Relaxed structures from a DFT study of interstitial H near the interface of amorphous Al2O3 on amorphous InGaZn4O7

They can include metastable forms and reference structures, such as a clean host or a free molecule. Learned potentials proposed many of the starting structures, and made any amorphous part.

A periodic cell (Al52Ga11HIn11O155Zn44, net moment 1 μB), relaxed in r2SCAN:
274
Lattice="11 0 0 0 11 0 0 0 25.5228" pbc="T T T"
Al 3.623 1.344 0.019
Zn 3.519 4.349 0.05
Zn 0.562 1.326 0.231
O 5.476 3.851 0.172
O 8.577 7.747 0.178
Al 10.691 4.548 0.338
Zn 2.227 6.998 0.442
Zn 5.096 8.63 0.412
Ga 6.646 0.491 0.525
Zn 10.52 7.876 0.474
O 7.021 9.723 0.587
In 7.581 5.808 0.704
O 3.212 8.856 0.8
Zn 8.616 2.3 1.442
O 2.99 5.577 1.424
O 6.016 7.193 1.438
O 3.924 1.871 1.677
O 10.42 1.539 1.827
O 6.864 1.363 2.125
O 7.738 3.972 2.067
O 10.86 4.44 2.123
O 0.89 7.581 2.085
In 7.757 8.444 2.143
In 5.68 3.181 2.288
Zn 4.465 6.494 2.383
O 8.691 6.575 2.549
Zn 1.355 5.656 2.591
Zn 2.373 8.898 2.66
Zn 10.729 10.885 2.813
O 9.556 9.342 2.975
O 1.681 10.68 3.01
Ga 3.056 0.949 3.053
Zn 0.332 2.757 3.177
O 4.872 4.863 3.334
Zn 10.514 7.672 3.538
In 8.937 4.801 3.646
O 3.814 7.898 3.612
O 6.971 9.582 3.674
Zn 6.343 0.6 3.849
O 2.162 2.423 3.806
O 4.423 10.964 3.788
O 5.455 2.477 4.415
Zn 5.252 8.981 4.445
O 1.95 5.462 4.452
Ga 8.674 10.015 4.629
O 10.193 3.352 4.71
In 3.422 3.838 4.693
O 10.308 0.165 4.801
Zn 5.748 5.773 4.829
O 0.967 8.397 4.823
O 9.95 6.328 5.027
Zn 2.629 7.283 5.07
Zn 1.063 10.349 5.234
O 7.565 5.015 5.278
O 7.691 0.447 5.364
O 6.38 7.405 5.562
Zn 4.372 0.626 5.652
In 0.369 4.83 5.759
Zn 9.454 1.603 5.896
Ga 8.155 6.871 5.917
O 8.943 8.664 5.859
O 2.517 0.309 6.14
O 4.672 4.677 6.093
In 6.474 3.262 6.179
O 5.051 9.8 6.216
In 10.809 8.003 6.585
O 1.875 3.599 6.657
O 3.322 7.738 6.805
Zn 6.67 10.799 6.918
Zn 1.537 1.678 6.962
O 5.459 1.479 7.073
O 8.23 2.487 7.149
Zn 5.417 8.163 7.229
Zn 2.958 9.648 7.325
O 0.598 6.211 7.419
O 0.859 9.573 7.402
O 10.748 1.512 7.59
O 8.708 6.851 7.748
Zn 4.698 5.141 7.956
O 6.254 4.046 8.232
Zn 2.38 6.831 8.18
O 6.795 9.586 8.42
Zn 9.724 2.894 8.519
Ga 1.979 3.852 8.513
O 5.598 6.773 8.545
Zn 4.248 1.227 8.563
Zn 0.099 10.863 8.616
Zn 7.003 2.337 8.757
Zn 7.303 5.643 8.822
Zn 10.236 5.752 8.875
O 3.88 10.342 8.922
O 2.609 2.174 8.964
O 3.125 5.153 9.107
In 8.396 8.481 9.181
O 8.801 4.491 9.333
O 0.398 4.053 9.398
O 9.551 10.161 9.676
O 2.333 7.799 9.789
O 5.713 1.399 9.935
Zn 5.704 10.223 10.028
O 8.574 2.066 10.097
O 10.362 7.184 10.201
O 1.161 0.013 10.278
Zn 5.551 7.312 10.391
O 7.53 7.072 10.466
In 2.847 9.657 10.662
Ga 8.536 0.362 10.761
Ga 1.019 7.338 10.937
In 2.15 1.737 11.011
Ga 8.435 3.735 11.051
Zn 3.509 5.154 11.073
O 4.747 8.861 11.225
O 7.186 10.314 11.31
Ga 5.456 2.451 11.393
O 6.633 3.89 11.394
Zn 0.368 4.421 11.35
Zn 10.781 10.038 11.405
O 3.781 3.262 11.635
O 3.484 0.353 11.833
Zn 8.975 6.93 11.797
O 9.587 4.966 11.87
O 1.692 5.824 11.914
O 4.913 6.156 11.934
O 1.179 8.828 12.009
O 0.676 2.683 12.137
O 9.671 0.41 12.21
O 9.395 8.632 12.678
Zn 6.422 5.31 12.761
Zn 4.761 7.893 12.941
Zn 7.761 9.618 13.025
O 5.697 1.575 13.109
Ga 10.177 1.939 13.105
O 8.519 2.816 13.072
Al 4.122 0.6 13.433
Al 1.996 6.145 13.702
O 7.943 6.164 13.664
Zn 0.023 8.638 13.68
Zn 4.176 3.462 13.761
Zn 9.341 4.872 13.855
O 3.06 7.551 13.857
Ga 7.055 2.432 14.15
O 6.315 8.358 14.084
O 3.229 1.826 14.22
Zn 1.512 2.723 14.209
O 6.043 4.067 14.339
O 2.658 4.597 14.275
O 0.451 6.832 14.312
O 0.213 1.228 14.376
O 4.185 10.049 14.367
O 10.754 3.862 14.471
O 7.199 10.655 14.619
O 1.249 9.679 14.828
Al 2.834 8.934 14.914
Al 7.486 7.305 14.969
Al 5.758 9.801 15.243
Al 0.373 0.033 15.572
O 7.829 1.91 15.79
O 8.822 8.007 15.86
Al 8.117 0.192 15.989
Al 0.102 6.729 16.041
O 9.723 10.489 15.968
Al 5.777 4.786 16.073
O 4.162 5.739 16.105
Al 0.018 4.097 16.199
Al 2.915 4.403 16.171
O 6.651 6.408 16.223
O 1.627 3.096 16.273
O 4.544 3.349 16.309
O 1.312 5.51 16.422
O 9.813 5.595 16.413
O 5.336 0.232 16.553
O 3.056 8.341 16.572
O 6.101 8.888 16.714
O 7.328 4.195 16.948
O 0.256 8.204 17.047
Al 9.665 9.023 16.965
O 0.912 0.483 17.11
Al 4.85 1.831 17.148
O 9.983 3.114 17.227
Al 3.586 6.713 17.437
Al 8.033 2.635 17.465
Al 8.482 5.387 17.534
Al 1.633 1.942 17.597
O 7.728 10.876 17.709
Al 6.402 7.481 17.804
Al 1.81 8.666 17.857
O 3.314 1.516 18.001
H 1.994 5.091 18.044
Al 6.043 10.245 17.975
O 2.891 4.699 18.128
O 6.234 2.322 18.218
O 5.01 6.567 18.49
O 7.744 6.616 18.576
O 2.386 7.199 18.624
O 9.518 9.434 18.687
O 8.878 1.86 18.921
O 2.242 10.017 18.857
O 1.121 2.881 19.017
Al 10.226 3.106 19.065
O 9.111 4.572 19.087
O 6.018 8.819 19.11
Al 8.952 0.118 19.202
Al 3.359 0.312 19.287
O 5.118 0.124 19.358
Al 5.825 3.058 19.736
Al 2.518 4.057 19.84
O 6.458 4.678 20.065
O 1.084 5.328 20.056
Al 5.194 5.903 20.122
O 0.737 8.417 20.129
Al 10.006 8.492 20.071
O 4.034 3.036 20.179
Al 8.164 5.635 20.162
O 10.695 0.264 20.28
Al 2 6.968 20.346
Al 1.184 10.152 20.449
O 9.356 6.972 20.471
Al 5.071 8.61 20.588
O 7.812 10.82 20.557
O 3.572 5.527 20.661
O 2.48 0.385 20.817
Al 6.156 0.295 20.882
O 10.444 3.069 20.927
O 3.337 8.293 20.975
O 6.042 2.036 21.166
O 5.876 7.122 21.211
Al 0.433 4.441 21.408
Al 10.737 1.47 21.646
O 9.532 9.169 21.648
O 5.341 9.941 21.679
Al 4.443 2.553 21.891
O 2.097 3.809 21.889
O 8.35 5.549 22.028
O 1.831 6.647 22.143
Al 9.037 7.294 22.202
Al 8.451 10.488 22.238
O 0.973 10.041 22.384
O 9.255 1.139 22.54
Al 3.28 5.318 22.514
Al 2.372 0.3 22.603
O 4.024 1.095 22.766
O 4.717 4.052 22.822
Al 2.99 8.047 22.763
O 1.094 1.629 22.869
O 6.867 0.291 23.003
O 10.736 4.831 22.98
O 7.643 7.928 23.024
Al 5.99 7.195 23.116
O 4.222 6.791 23.164
O 10.449 7.483 23.282
O 7.53 3.365 23.411
Al 8.907 4.591 23.368
Al 10.64 9.291 23.407
Al 5.098 10.517 23.408
O 3.282 9.811 23.486
Al 7.91 1.65 23.569
Al 1.634 3.238 23.716
Al 0.828 6.347 23.679
O 8.993 9.939 23.904
Al 6.026 4.202 24.041
O 2.253 5.027 24.029
O 5.761 8.837 24.118
O 6.556 5.855 24.227
O 1.968 7.828 24.249
Al 7.723 8.883 24.572
O 3.033 2.712 24.682
Al 2.135 9.55 25.017
O 5.055 0.391 25.089
O 0.403 3.136 25.071
O 9.07 4.713 25.143
O 0.317 9.5 25.11
O 8.019 1.466 25.291
O 2.173 0.322 25.421
O 0.355 6.119 25.432

A periodic cell (Al52Ga11HIn11O155Zn44, charge -1), relaxed in r2SCAN:
274
Lattice="11 0 0 0 11 0 0 0 25.5228" pbc="T T T"
Al 3.612 1.347 0.03
Zn 3.535 4.364 0.068
Zn 0.548 1.322 0.237
O 5.48 3.845 0.161
O 8.568 7.752 0.178
Al 10.674 4.554 0.349
Zn 2.214 6.985 0.438
Zn 5.082 8.628 0.417
Ga 6.631 0.49 0.524
Zn 10.507 7.882 0.498
O 7.007 9.723 0.592
In 7.561 5.796 0.7
O 3.198 8.853 0.798
Zn 8.609 2.287 1.449
O 2.985 5.583 1.442
O 5.999 7.193 1.431
O 3.931 1.859 1.686
O 10.408 1.524 1.825
O 6.857 1.354 2.125
O 7.726 3.956 2.058
O 10.852 4.438 2.129
O 0.884 7.578 2.083
In 7.748 8.429 2.148
In 5.672 3.171 2.295
Zn 4.466 6.485 2.399
O 8.656 6.549 2.527
Zn 1.35 5.649 2.608
Zn 2.374 8.883 2.668
Zn 10.729 10.874 2.814
O 9.557 9.322 2.975
O 1.683 10.669 3.009
Ga 3.059 0.939 3.062
Zn 0.328 2.748 3.179
O 4.873 4.848 3.343
In 8.933 4.787 3.636
Zn 10.53 7.669 3.552
O 3.815 7.891 3.621
O 6.978 9.569 3.683
Zn 6.357 0.577 3.841
O 2.157 2.412 3.807
O 4.434 10.943 3.773
O 5.431 2.447 4.442
Zn 5.241 8.992 4.446
O 1.941 5.457 4.467
Ga 8.688 10.004 4.636
O 10.18 3.33 4.705
In 3.412 3.835 4.716
O 10.322 0.147 4.8
Zn 5.755 5.776 4.83
O 0.989 8.399 4.823
O 9.942 6.336 5.008
Zn 2.636 7.264 5.085
Zn 1.097 10.354 5.216
O 7.567 5.007 5.275
O 7.701 0.441 5.357
Zn 4.406 0.674 5.631
O 6.397 7.41 5.56
In 0.353 4.82 5.779
Zn 9.459 1.61 5.866
Ga 8.176 6.869 5.903
O 8.953 8.675 5.892
O 2.552 0.325 6.116
O 4.69 4.681 6.099
In 6.483 3.269 6.179
O 5.045 9.812 6.222
In 10.837 8.029 6.592
O 1.91 3.597 6.659
O 3.351 7.729 6.812
Zn 1.535 1.686 6.901
Zn 6.681 10.794 6.912
O 5.489 1.476 7.104
O 8.235 2.474 7.144
Zn 5.427 8.149 7.215
Zn 3.014 9.662 7.296
O 0.616 6.234 7.424
O 0.92 9.581 7.407
O 10.766 1.502 7.573
O 8.704 6.824 7.741
Zn 4.704 5.134 7.963
Zn 2.397 6.832 8.187
O 6.257 4.031 8.252
O 6.797 9.589 8.422
Zn 9.738 2.897 8.473
Ga 1.998 3.833 8.519
Zn 4.252 1.216 8.568
O 5.611 6.77 8.55
Zn 0.136 10.867 8.602
Zn 6.992 2.297 8.731
Zn 7.31 5.637 8.785
Zn 10.264 5.751 8.861
O 3.897 10.33 8.938
O 2.631 2.168 9.001
O 3.138 5.14 9.123
In 8.395 8.459 9.135
O 8.818 4.492 9.29
O 0.415 4.043 9.402
O 9.566 10.133 9.65
O 2.392 7.752 9.831
O 5.72 1.386 9.955
Zn 5.711 10.212 10.032
O 8.6 2.051 10.082
O 10.401 7.149 10.231
O 1.17 10.987 10.287
Zn 5.574 7.311 10.395
O 7.554 7.068 10.469
Ga 8.541 0.337 10.711
In 2.867 9.637 10.67
In 2.16 1.715 11.023
Ga 8.447 3.74 10.975
Ga 1.062 7.289 10.957
Zn 3.53 5.154 11.074
Zn 0.383 4.396 11.348
O 4.773 8.853 11.252
Zn 10.78 9.965 11.348
O 7.193 10.318 11.315
Ga 5.47 2.436 11.411
O 6.671 3.855 11.424
O 3.805 3.266 11.677
Zn 9.002 6.91 11.79
O 3.485 0.331 11.862
O 9.589 4.922 11.851
O 4.941 6.148 11.942
O 1.709 5.785 11.966
O 1.193 8.802 12.008
O 0.663 2.647 12.137
O 9.657 0.327 12.191
Zn 6.459 5.311 12.749
O 9.415 8.593 12.722
Ga 10.177 1.848 13.041
Zn 4.793 7.877 12.96
Zn 7.817 9.646 13.015
O 5.686 1.569 13.146
O 8.563 2.789 13.149
Al 4.11 0.592 13.465
Al 2.003 6.14 13.747
O 7.989 6.139 13.666
Zn 0.081 8.633 13.669
Zn 4.164 3.463 13.752
Zn 9.321 4.752 13.817
O 3.073 7.549 13.851
O 6.365 8.317 14.135
O 3.184 1.827 14.214
Ga 7.055 2.423 14.166
Zn 1.479 2.762 14.229
O 6.079 4.078 14.324
O 0.159 1.267 14.412
O 2.682 4.629 14.389
O 0.479 6.838 14.38
O 4.219 10.031 14.394
O 10.867 3.986 14.482
O 7.229 10.643 14.627
O 1.283 9.699 14.833
Al 2.859 8.909 14.939
Al 7.591 7.285 14.972
Al 5.802 9.764 15.258
Al 0.377 0.039 15.565
O 7.793 1.917 15.825
O 9.079 7.914 15.819
Al 8.118 0.214 16.003
Al 5.837 4.763 16.049
Al 10.751 6.853 15.988
O 9.716 10.491 15.968
O 4.285 5.72 16.087
O 4.622 3.252 16.237
Al 10.952 4.102 16.222
Al 3.089 4.29 16.23
O 1.631 3.18 16.298
O 9.659 5.501 16.346
O 6.832 6.38 16.286
O 5.352 0.178 16.578
O 1.06 5.652 16.642
O 3.1 8.288 16.574
O 6.296 8.893 16.728
O 7.26 4.14 17.009
Al 9.706 9.078 17.01
O 0.896 0.511 17.101
O 0.26 8.234 17.083
Al 4.872 1.782 17.168
O 9.981 3.047 17.227
Al 8.012 2.609 17.521
Al 8.341 5.422 17.497
Al 3.589 6.494 17.534
Al 1.622 1.967 17.572
H 1.198 5.722 17.602
O 7.753 10.93 17.735
Al 1.863 8.626 17.824
Al 6.407 7.505 17.86
O 3.302 1.504 17.972
O 3.081 4.742 18
Al 6.08 10.257 18.006
O 6.218 2.283 18.265
O 5.043 6.58 18.531
O 7.746 6.648 18.634
O 2.376 7.17 18.637
O 9.482 9.435 18.719
O 2.228 9.996 18.839
O 8.87 1.886 18.986
O 1.135 2.936 18.969
O 9.096 4.58 19.041
Al 10.225 3.127 19.064
O 5.993 8.838 19.121
Al 8.954 0.141 19.25
Al 3.335 0.302 19.271
O 5.095 0.127 19.362
Al 2.533 4.158 19.576
Al 5.772 3.074 19.75
O 3.975 3.082 20.134
O 6.46 4.675 20.08
O 1.112 5.309 20.05
Al 10.003 8.478 20.087
Al 8.19 5.62 20.167
Al 5.203 5.904 20.16
O 0.73 8.406 20.159
O 10.679 0.26 20.279
Al 2.01 6.966 20.365
Al 1.173 10.137 20.444
O 9.389 6.947 20.49
Al 5.045 8.623 20.604
O 7.771 10.838 20.564
O 3.56 5.557 20.654
O 2.454 0.382 20.804
Al 6.115 0.329 20.908
O 10.488 3.065 20.916
O 3.313 8.307 20.988
O 5.942 2.059 21.183
O 5.864 7.146 21.23
Al 0.526 4.396 21.422
O 9.495 9.169 21.642
Al 10.728 1.465 21.656
O 5.305 9.96 21.685
Al 4.303 2.601 21.872
O 2.145 3.783 22.005
O 8.341 5.546 22.034
O 1.818 6.633 22.154
Al 9.025 7.288 22.211
Al 8.42 10.489 22.239
O 0.944 10.047 22.381
O 9.231 1.143 22.527
Al 3.266 5.316 22.532
Al 2.341 0.304 22.604
O 3.967 1.119 22.767
O 4.705 4.074 22.814
Al 2.971 8.052 22.777
O 1.065 1.623 22.891
O 6.84 0.306 22.993
O 10.751 4.822 22.962
O 7.632 7.928 23.035
Al 5.973 7.206 23.13
O 4.205 6.804 23.17
O 10.437 7.489 23.283
O 7.53 3.369 23.398
Al 8.923 4.581 23.358
Al 10.622 9.296 23.418
Al 5.066 10.53 23.413
O 3.257 9.818 23.489
Al 7.89 1.655 23.566
Al 0.812 6.347 23.689
Al 1.629 3.251 23.758
O 8.971 9.948 23.901
Al 6.02 4.202 24.025
O 2.253 5.063 24.082
O 5.744 8.85 24.117
O 6.532 5.859 24.226
O 1.942 7.84 24.252
Al 7.71 8.885 24.582
O 3.023 2.726 24.717
Al 2.116 9.555 25.029
O 5.041 0.398 25.083
O 0.386 3.14 25.087
O 9.063 4.715 25.13
O 0.297 9.512 25.116
O 8.001 1.465 25.285
O 2.163 0.325 25.43
O 0.328 6.127 25.437

A periodic cell (Al52Ga11HIn11O155Zn44, charge -1), relaxed in r2SCAN:
274
Lattice="11 0 0 0 11 0 0 0 25.5228" pbc="T T T"
Al 3.589 1.361 0.018
Zn 3.509 4.375 0.075
O 5.448 3.838 0.163
O 8.548 7.771 0.178
Zn 0.529 1.343 0.251
Al 10.644 4.571 0.345
Zn 2.184 6.99 0.429
Zn 5.06 8.632 0.411
Ga 6.601 0.5 0.525
Zn 10.479 7.886 0.533
O 6.983 9.732 0.582
In 7.536 5.809 0.703
O 3.177 8.864 0.796
O 2.965 5.6 1.44
O 5.977 7.205 1.434
Zn 8.584 2.289 1.453
O 3.913 1.854 1.676
O 10.387 1.531 1.831
O 6.838 1.357 2.125
O 7.702 3.966 2.054
O 10.835 4.449 2.122
O 0.866 7.58 2.085
In 7.727 8.444 2.148
In 5.649 3.178 2.306
Zn 4.446 6.493 2.411
O 8.642 6.559 2.526
Zn 1.338 5.65 2.616
Zn 2.354 8.887 2.676
Zn 10.709 10.882 2.827
O 9.539 9.325 2.987
O 1.665 10.676 2.995
Ga 3.042 0.944 3.06
Zn 0.314 2.757 3.182
O 4.843 4.856 3.355
In 8.913 4.792 3.634
Zn 10.512 7.67 3.556
O 3.794 7.898 3.632
O 6.963 9.577 3.691
O 2.148 2.424 3.793
O 4.419 10.953 3.777
Zn 6.346 0.595 3.856
O 5.445 2.46 4.433
Zn 5.231 8.989 4.45
O 1.923 5.463 4.474
O 10.161 3.336 4.701
In 3.389 3.835 4.742
Ga 8.671 9.999 4.655
O 10.304 0.144 4.812
Zn 5.735 5.764 4.847
O 0.973 8.397 4.822
O 9.926 6.342 5.018
Zn 2.623 7.265 5.102
Zn 1.07 10.349 5.23
O 7.555 5.005 5.279
O 7.691 0.443 5.373
Zn 4.378 0.654 5.634
O 6.378 7.402 5.572
In 0.333 4.813 5.782
Zn 9.456 1.609 5.895
Ga 8.154 6.855 5.918
O 8.927 8.671 5.923
O 2.526 0.308 6.116
O 4.683 4.666 6.126
In 6.48 3.259 6.197
O 5.03 9.797 6.228
O 1.894 3.593 6.633
In 10.823 8.002 6.589
O 3.323 7.713 6.842
Zn 6.661 10.795 6.918
Zn 1.544 1.666 6.968
O 5.479 1.472 7.072
O 8.244 2.493 7.169
Zn 5.39 8.136 7.225
Zn 2.991 9.656 7.301
O 0.607 6.215 7.441
O 0.901 9.549 7.413
O 10.748 1.485 7.591
O 8.706 6.793 7.755
Zn 4.716 5.133 7.996
Zn 2.379 6.82 8.234
O 6.271 4.027 8.27
Zn 9.745 2.892 8.526
Ga 2.027 3.848 8.49
O 6.771 9.628 8.453
Zn 4.29 1.187 8.555
O 5.633 6.769 8.561
Zn 0.09 10.832 8.592
Zn 7.035 2.316 8.78
Zn 7.331 5.602 8.849
O 2.615 2.122 8.853
Zn 10.265 5.742 8.891
O 3.9 10.311 8.932
In 8.352 8.463 9.082
O 3.15 5.127 9.156
O 0.441 4.008 9.387
O 8.838 4.479 9.412
O 9.547 10.091 9.672
O 2.423 7.681 9.912
O 5.724 1.396 9.957
O 8.621 2.032 10.108
Zn 5.729 10.235 10.091
O 1.184 10.918 10.242
O 10.485 7.079 10.305
Zn 5.573 7.28 10.413
O 7.569 7.087 10.464
In 2.88 9.588 10.651
Ga 8.593 0.33 10.78
In 2.193 1.657 10.874
Ga 8.458 3.685 11.117
Ga 1.123 7.231 11.09
Zn 3.511 5.117 11.187
Zn 0.383 4.446 11.293
O 4.795 8.839 11.262
Zn 10.794 9.866 11.325
Ga 5.424 2.478 11.39
O 6.644 3.874 11.424
O 7.186 10.408 11.407
O 3.713 3.183 11.533
O 3.514 0.299 11.783
Zn 9.02 6.903 11.755
O 0.725 2.625 12.045
O 9.629 4.91 11.951
O 4.972 6.128 11.974
O 1.728 5.741 12.106
O 1.21 8.782 12.088
O 9.824 0.327 12.165
O 9.415 8.611 12.681
Zn 6.518 5.308 12.787
Ga 10.227 1.907 12.966
O 8.531 2.636 12.956
Zn 4.736 7.843 12.964
Zn 7.778 9.575 13.034
O 5.623 1.646 13.191
Al 4.072 0.572 13.395
Zn 1.733 3.083 13.699
O 8.039 6.183 13.696
Zn 0.029 8.563 13.715
Zn 9.727 5.219 13.939
O 3.032 7.59 13.916
Al 2.052 6.121 14.017
O 3.061 1.742 14.138
Ga 7.162 2.391 14.138
Zn 4.389 3.23 14.065
O 6.301 8.325 14.123
O 2.916 4.56 14.218
O 0.296 6.696 14.326
O 10.89 3.797 14.383
O 6.253 4.057 14.368
O 4.207 10.065 14.368
O 10.92 1.338 14.553
O 7.232 10.64 14.64
O 1.26 9.73 14.866
Al 7.529 7.316 14.968
Al 2.869 8.978 14.966
Al 5.776 9.779 15.248
Al 0.341 0.015 15.585
Al 0.114 2.689 15.748
O 7.896 1.884 15.83
O 8.813 8.1 15.806
Al 8.138 0.145 16.029
Al 3.052 4.44 16.148
Al 5.919 4.767 16.051
O 4.418 5.71 16.072
O 1.932 6.001 16.086
Al 0.277 6.589 16.137
O 9.759 10.467 16.101
O 1.782 3.183 16.189
O 4.64 3.227 16.158
O 6.9 6.362 16.323
O 5.345 0.205 16.551
O 9.862 5.705 16.599
O 3.141 8.466 16.616
O 6.144 8.884 16.733
O 0.661 1.08 16.903
H 10.121 4.323 16.859
O 7.34 4.14 17.007
O 0.307 8.164 17.036
Al 9.707 8.932 16.98
Al 4.845 1.78 17.127
O 10.147 3.316 17.089
Al 3.472 6.485 17.425
Al 7.82 2.542 17.54
Al 8.344 5.525 17.486
Al 1.785 2.169 17.616
Al 1.868 8.641 17.839
O 7.683 10.947 17.751
Al 6.351 7.51 17.864
O 3.32 1.467 17.97
O 3.122 4.692 17.981
Al 6.023 10.237 17.996
O 6.147 2.305 18.273
O 4.955 6.622 18.492
O 2.377 7.203 18.641
O 9.003 1.882 18.738
O 7.682 6.656 18.683
O 9.488 9.413 18.675
O 2.019 10.137 18.725
O 1.149 3 18.994
Al 10.26 3.201 19.026
O 9.062 4.565 19.025
O 6.014 8.847 19.145
Al 8.953 0.137 19.19
Al 3.283 0.27 19.274
O 5.038 0.101 19.352
Al 2.522 4.254 19.574
Al 5.672 3.107 19.76
O 3.899 3.091 20.143
O 6.399 4.683 20.053
O 1.082 5.348 20.062
Al 5.161 5.941 20.107
Al 9.965 8.444 20.052
Al 8.16 5.605 20.163
O 0.7 8.433 20.151
O 10.621 0.297 20.265
Al 1.979 6.995 20.355
Al 1.075 10.168 20.444
O 9.413 6.896 20.483
O 7.764 10.949 20.522
O 3.532 5.576 20.648
Al 5.033 8.631 20.603
O 2.419 0.33 20.805
Al 6.088 0.347 20.894
O 10.457 3.088 20.881
O 3.29 8.34 20.972
O 5.877 2.071 21.165
O 5.828 7.146 21.224
Al 0.494 4.42 21.417
Al 10.693 1.499 21.649
O 9.389 9.156 21.566
O 5.295 9.973 21.678
Al 4.239 2.616 21.88
O 2.111 3.811 22.015
O 8.285 5.555 22.023
O 1.796 6.665 22.149
Al 8.992 7.306 22.186
Al 8.404 10.522 22.198
O 0.862 10.079 22.385
O 9.207 1.173 22.525
Al 3.236 5.337 22.533
Al 2.295 0.306 22.611
O 3.919 1.127 22.762
O 4.667 4.085 22.816
Al 2.944 8.069 22.769
O 1.038 1.649 22.866
O 6.82 0.326 22.965
O 10.708 4.845 22.951
O 7.605 7.911 23.047
Al 5.945 7.205 23.125
O 4.174 6.822 23.167
O 10.407 7.519 23.26
O 7.495 3.379 23.397
Al 8.878 4.604 23.355
Al 5.04 10.539 23.402
Al 10.598 9.309 23.46
O 3.218 9.828 23.474
Al 7.864 1.667 23.568
Al 0.777 6.373 23.68
Al 1.598 3.275 23.758
O 8.944 9.957 23.863
Al 5.983 4.205 24.029
O 2.22 5.089 24.084
O 5.715 8.864 24.106
O 6.492 5.861 24.234
O 1.907 7.863 24.247
Al 7.686 8.895 24.57
O 2.99 2.744 24.715
Al 2.091 9.565 25.038
O 5.019 0.415 25.064
O 0.352 3.154 25.079
O 9.032 4.732 25.125
O 0.268 9.523 25.144
O 7.977 1.467 25.283
O 2.136 0.343 25.4
O 0.291 6.146 25.426
